Relaxed surfaces of Au3Ni5Ir10 (P-3m1)

Miller indices refer to the conventional cell with roughly a = 2.7 Å, c = 39.2 Å. A slab's termination, or an adsorbate's site, needn't be the most stable one. Unless it was free, the lattice is the bulk crystal's, which may come from another functional.

A (0001) slab (3 Au, 10 Ir and 5 Ni atoms, net moment 2.2 μB), relaxed in r2SCAN with the first 14 atoms held:
18
Lattice="2.7095 0 0 -1.3547 2.3465 0 0 0 51.0601" pbc="T T F"
Ni 1.355 0.782 12.044
Ir 0 0 14.053
Ir 0 1.564 16.282
Ir 1.355 0.782 18.498
Ni 0 0 20.551
Ir 0 1.564 22.6
Ir 1.355 0.782 24.827
Ni 0 0 26.874
Ir 0 1.564 28.92
Ir 1.355 0.782 31.147
Ni 0 0 33.197
Ir 0 1.564 35.249
Ir 1.355 0.782 37.465
Ir 0 0 39.694
Au 0 0 7.108
Au 0 1.564 9.844
Ni 0 1.564 41.703
Au 1.355 0.782 43.906

A (0001) slab with H added as an adsorbate (12 Au, 1 H, 40 Ir and 20 Ni atoms, net moment 9.7 μB), relaxed in r2SCAN with the first 64 atoms held:
73
Lattice="5.419 0 0 -2.7095 4.693 0 0 0 51.0601" pbc="T T F"
Au 0 0 5.858
Au 2.709 0 5.858
Au -1.355 2.346 5.858
Au 1.355 2.346 5.858
Au 0 1.564 8.594
Au 2.709 1.564 8.594
Au -1.355 3.911 8.594
Au 1.355 3.911 8.594
Ni 1.355 0.782 10.794
Ni 4.064 0.782 10.794
Ni 0 3.129 10.794
Ni 2.709 3.129 10.794
Ir 0 0 12.803
Ir 2.709 0 12.803
Ir -1.355 2.346 12.803
Ir 1.355 2.346 12.803
Ir 0 1.564 15.032
Ir 2.709 1.564 15.032
Ir -1.355 3.911 15.032
Ir 1.355 3.911 15.032
Ir 1.355 0.782 17.248
Ir 4.064 0.782 17.248
Ir 0 3.129 17.248
Ir 2.709 3.129 17.248
Ni 0 0 19.301
Ni 2.709 0 19.301
Ni -1.355 2.346 19.301
Ni 1.355 2.346 19.301
Ir 0 1.564 21.35
Ir 2.709 1.564 21.35
Ir -1.355 3.911 21.35
Ir 1.355 3.911 21.35
Ir 1.355 0.782 23.577
Ir 4.064 0.782 23.577
Ir 0 3.129 23.577
Ir 2.709 3.129 23.577
Ni 0 0 25.624
Ni 2.709 0 25.624
Ni -1.355 2.346 25.624
Ni 1.355 2.346 25.624
Ir 0 1.564 27.67
Ir 2.709 1.564 27.67
Ir -1.355 3.911 27.67
Ir 1.355 3.911 27.67
Ir 1.355 0.782 29.897
Ir 4.064 0.782 29.897
Ir 0 3.129 29.897
Ir 2.709 3.129 29.897
Ni 0 0 31.947
Ni 2.709 0 31.947
Ni -1.355 2.346 31.947
Ni 1.355 2.346 31.947
Ir 0 1.564 33.999
Ir 2.709 1.564 33.999
Ir -1.355 3.911 33.999
Ir 1.355 3.911 33.999
Ir 1.355 0.782 36.215
Ir 4.064 0.782 36.215
Ir 0 3.129 36.215
Ir 2.709 3.129 36.215
Ir 0 0 38.444
Ir 2.709 0 38.444
Ir -1.355 2.346 38.444
Ir 1.355 2.346 38.444
Ni 1.355 3.911 40.437
Ni 0.052 1.534 40.462
Ni 2.657 1.534 40.462
Ni -1.355 3.971 40.462
Au 4.064 0.783 42.601
Au -0.001 3.128 42.601
Au 2.711 3.128 42.601
Au 1.355 0.782 42.865
H 1.355 0.782 44.47

A (0001) slab with H added as an adsorbate (12 Au, 1 H, 40 Ir and 20 Ni atoms, net moment 9.7 μB), relaxed in r2SCAN with the first 64 atoms held:
73
Lattice="5.419 0 0 -2.7095 4.693 0 0 0 51.0601" pbc="T T F"
Au 1.355 0.782 5.904
Au 4.064 0.782 5.904
Au 0 3.129 5.904
Au 2.709 3.129 5.904
Ni 0 1.564 8.107
Ni 2.709 1.564 8.107
Ni -1.355 3.911 8.107
Ni 1.355 3.911 8.107
Ir 0 0 10.116
Ir 2.709 0 10.116
Ir -1.355 2.346 10.116
Ir 1.355 2.346 10.116
Ir 1.355 0.782 12.345
Ir 4.064 0.782 12.345
Ir 0 3.129 12.345
Ir 2.709 3.129 12.345
Ir 0 1.564 14.561
Ir 2.709 1.564 14.561
Ir -1.355 3.911 14.561
Ir 1.355 3.911 14.561
Ni 0 0 16.614
Ni 2.709 0 16.614
Ni -1.355 2.346 16.614
Ni 1.355 2.346 16.614
Ir 1.355 0.782 18.663
Ir 4.064 0.782 18.663
Ir 0 3.129 18.663
Ir 2.709 3.129 18.663
Ir 0 1.564 20.89
Ir 2.709 1.564 20.89
Ir -1.355 3.911 20.89
Ir 1.355 3.911 20.89
Ni 0 0 22.937
Ni 2.709 0 22.937
Ni -1.355 2.346 22.937
Ni 1.355 2.346 22.937
Ir 1.355 0.782 24.983
Ir 4.064 0.782 24.983
Ir 0 3.129 24.983
Ir 2.709 3.129 24.983
Ir 0 1.564 27.21
Ir 2.709 1.564 27.21
Ir -1.355 3.911 27.21
Ir 1.355 3.911 27.21
Ni 0 0 29.26
Ni 2.709 0 29.26
Ni -1.355 2.346 29.26
Ni 1.355 2.346 29.26
Ir 1.355 0.782 31.312
Ir 4.064 0.782 31.312
Ir 0 3.129 31.312
Ir 2.709 3.129 31.312
Ir 0 1.564 33.528
Ir 2.709 1.564 33.528
Ir -1.355 3.911 33.528
Ir 1.355 3.911 33.528
Ir 0 0 35.757
Ir 2.709 0 35.757
Ir -1.355 2.346 35.757
Ir 1.355 2.346 35.757
Ni 1.355 0.782 37.766
Ni 4.064 0.782 37.766
Ni 0 3.129 37.766
Ni 2.709 3.129 37.766
Au 0.001 1.564 39.948
Au 2.709 1.564 39.948
Au -1.355 3.912 39.948
Au 1.355 3.911 40.044
Au -1.355 2.346 42.604
Au 1.355 2.369 42.821
Au 0.019 4.682 42.821
Au 2.69 4.682 42.821
H 1.355 0.782 43.764

A (0001) slab with H added as an adsorbate (12 Au, 1 H, 40 Ir and 20 Ni atoms, net moment 9.8 μB), relaxed in r2SCAN with the first 64 atoms held:
73
Lattice="5.419 0 0 -2.7095 4.693 0 0 0 51.0601" pbc="T T F"
Au 1.355 0.782 5.904
Au 4.064 0.782 5.904
Au 0 3.129 5.904
Au 2.709 3.129 5.904
Ni 0 1.564 8.107
Ni 2.709 1.564 8.107
Ni -1.355 3.911 8.107
Ni 1.355 3.911 8.107
Ir 0 0 10.116
Ir 2.709 0 10.116
Ir -1.355 2.346 10.116
Ir 1.355 2.346 10.116
Ir 1.355 0.782 12.345
Ir 4.064 0.782 12.345
Ir 0 3.129 12.345
Ir 2.709 3.129 12.345
Ir 0 1.564 14.561
Ir 2.709 1.564 14.561
Ir -1.355 3.911 14.561
Ir 1.355 3.911 14.561
Ni 0 0 16.614
Ni 2.709 0 16.614
Ni -1.355 2.346 16.614
Ni 1.355 2.346 16.614
Ir 1.355 0.782 18.663
Ir 4.064 0.782 18.663
Ir 0 3.129 18.663
Ir 2.709 3.129 18.663
Ir 0 1.564 20.89
Ir 2.709 1.564 20.89
Ir -1.355 3.911 20.89
Ir 1.355 3.911 20.89
Ni 0 0 22.937
Ni 2.709 0 22.937
Ni -1.355 2.346 22.937
Ni 1.355 2.346 22.937
Ir 1.355 0.782 24.983
Ir 4.064 0.782 24.983
Ir 0 3.129 24.983
Ir 2.709 3.129 24.983
Ir 0 1.564 27.21
Ir 2.709 1.564 27.21
Ir -1.355 3.911 27.21
Ir 1.355 3.911 27.21
Ni 0 0 29.26
Ni 2.709 0 29.26
Ni -1.355 2.346 29.26
Ni 1.355 2.346 29.26
Ir 1.355 0.782 31.312
Ir 4.064 0.782 31.312
Ir 0 3.129 31.312
Ir 2.709 3.129 31.312
Ir 0 1.564 33.528
Ir 2.709 1.564 33.528
Ir -1.355 3.911 33.528
Ir 1.355 3.911 33.528
Ir 0 0 35.757
Ir 2.709 0 35.757
Ir -1.355 2.346 35.757
Ir 1.355 2.346 35.757
Ni 1.355 0.782 37.766
Ni 4.064 0.782 37.766
Ni 0 3.129 37.766
Ni 2.709 3.129 37.766
Au 0 1.564 39.936
Au 2.709 1.565 39.988
Au -1.356 3.91 39.988
Au 1.356 3.91 39.988
Au 2.709 0 42.661
Au 1.373 2.357 42.829
Au 4.046 2.357 42.829
Au 2.709 4.672 42.829
H 0 1.564 43.781

A (0001) slab with O added as an adsorbate (12 Au, 40 Ir, 20 Ni and 1 O atoms, net moment 9.6 μB), relaxed in r2SCAN with the first 64 atoms held:
73
Lattice="5.419 0 0 -2.7095 4.693 0 0 0 51.0601" pbc="T T F"
Au 0 0 5.858
Au 2.709 0 5.858
Au -1.355 2.346 5.858
Au 1.355 2.346 5.858
Au 0 1.564 8.594
Au 2.709 1.564 8.594
Au -1.355 3.911 8.594
Au 1.355 3.911 8.594
Ni 1.355 0.782 10.794
Ni 4.064 0.782 10.794
Ni 0 3.129 10.794
Ni 2.709 3.129 10.794
Ir 0 0 12.803
Ir 2.709 0 12.803
Ir -1.355 2.346 12.803
Ir 1.355 2.346 12.803
Ir 0 1.564 15.032
Ir 2.709 1.564 15.032
Ir -1.355 3.911 15.032
Ir 1.355 3.911 15.032
Ir 1.355 0.782 17.248
Ir 4.064 0.782 17.248
Ir 0 3.129 17.248
Ir 2.709 3.129 17.248
Ni 0 0 19.301
Ni 2.709 0 19.301
Ni -1.355 2.346 19.301
Ni 1.355 2.346 19.301
Ir 0 1.564 21.35
Ir 2.709 1.564 21.35
Ir -1.355 3.911 21.35
Ir 1.355 3.911 21.35
Ir 1.355 0.782 23.577
Ir 4.064 0.782 23.577
Ir 0 3.129 23.577
Ir 2.709 3.129 23.577
Ni 0 0 25.624
Ni 2.709 0 25.624
Ni -1.355 2.346 25.624
Ni 1.355 2.346 25.624
Ir 0 1.564 27.67
Ir 2.709 1.564 27.67
Ir -1.355 3.911 27.67
Ir 1.355 3.911 27.67
Ir 1.355 0.782 29.897
Ir 4.064 0.782 29.897
Ir 0 3.129 29.897
Ir 2.709 3.129 29.897
Ni 0 0 31.947
Ni 2.709 0 31.947
Ni -1.355 2.346 31.947
Ni 1.355 2.346 31.947
Ir 0 1.564 33.999
Ir 2.709 1.564 33.999
Ir -1.355 3.911 33.999
Ir 1.355 3.911 33.999
Ir 1.355 0.782 36.215
Ir 4.064 0.782 36.215
Ir 0 3.129 36.215
Ir 2.709 3.129 36.215
Ir 0 0 38.444
Ir 2.709 0 38.444
Ir -1.355 2.346 38.444
Ir 1.355 2.346 38.444
Ni 0 1.552 40.43
Ni -1.366 3.917 40.43
Ni 1.366 3.917 40.43
Ni 2.709 1.564 40.536
Au 0 3.129 42.529
Au 1.375 0.794 42.668
Au 4.044 0.794 42.668
Au 2.709 3.105 42.668
O 0 0 44.124

A (0001) slab with O added as an adsorbate (12 Au, 40 Ir, 20 Ni and 1 O atoms, net moment 9.9 μB), relaxed in r2SCAN with the first 64 atoms held:
73
Lattice="5.419 0 0 -2.7095 4.693 0 0 0 51.0601" pbc="T T F"
Au 0 0 5.858
Au 2.709 0 5.858
Au -1.355 2.346 5.858
Au 1.355 2.346 5.858
Au 0 1.564 8.594
Au 2.709 1.564 8.594
Au -1.355 3.911 8.594
Au 1.355 3.911 8.594
Ni 1.355 0.782 10.794
Ni 4.064 0.782 10.794
Ni 0 3.129 10.794
Ni 2.709 3.129 10.794
Ir 0 0 12.803
Ir 2.709 0 12.803
Ir -1.355 2.346 12.803
Ir 1.355 2.346 12.803
Ir 0 1.564 15.032
Ir 2.709 1.564 15.032
Ir -1.355 3.911 15.032
Ir 1.355 3.911 15.032
Ir 1.355 0.782 17.248
Ir 4.064 0.782 17.248
Ir 0 3.129 17.248
Ir 2.709 3.129 17.248
Ni 0 0 19.301
Ni 2.709 0 19.301
Ni -1.355 2.346 19.301
Ni 1.355 2.346 19.301
Ir 0 1.564 21.35
Ir 2.709 1.564 21.35
Ir -1.355 3.911 21.35
Ir 1.355 3.911 21.35
Ir 1.355 0.782 23.577
Ir 4.064 0.782 23.577
Ir 0 3.129 23.577
Ir 2.709 3.129 23.577
Ni 0 0 25.624
Ni 2.709 0 25.624
Ni -1.355 2.346 25.624
Ni 1.355 2.346 25.624
Ir 0 1.564 27.67
Ir 2.709 1.564 27.67
Ir -1.355 3.911 27.67
Ir 1.355 3.911 27.67
Ir 1.355 0.782 29.897
Ir 4.064 0.782 29.897
Ir 0 3.129 29.897
Ir 2.709 3.129 29.897
Ni 0 0 31.947
Ni 2.709 0 31.947
Ni -1.355 2.346 31.947
Ni 1.355 2.346 31.947
Ir 0 1.564 33.999
Ir 2.709 1.564 33.999
Ir -1.355 3.911 33.999
Ir 1.355 3.911 33.999
Ir 1.355 0.782 36.215
Ir 4.064 0.782 36.215
Ir 0 3.129 36.215
Ir 2.709 3.129 36.215
Ir 0 0 38.444
Ir 2.709 0 38.444
Ir -1.355 2.346 38.444
Ir 1.355 2.346 38.444
Ni 0 1.564 40.446
Ni 2.709 1.49 40.459
Ni -1.29 3.948 40.459
Ni 1.29 3.948 40.459
Au 2.709 3.129 42.488
Au 1.367 0.775 42.698
Au 4.052 0.775 42.698
Au 0 3.142 42.698
O 0 1.564 44.191
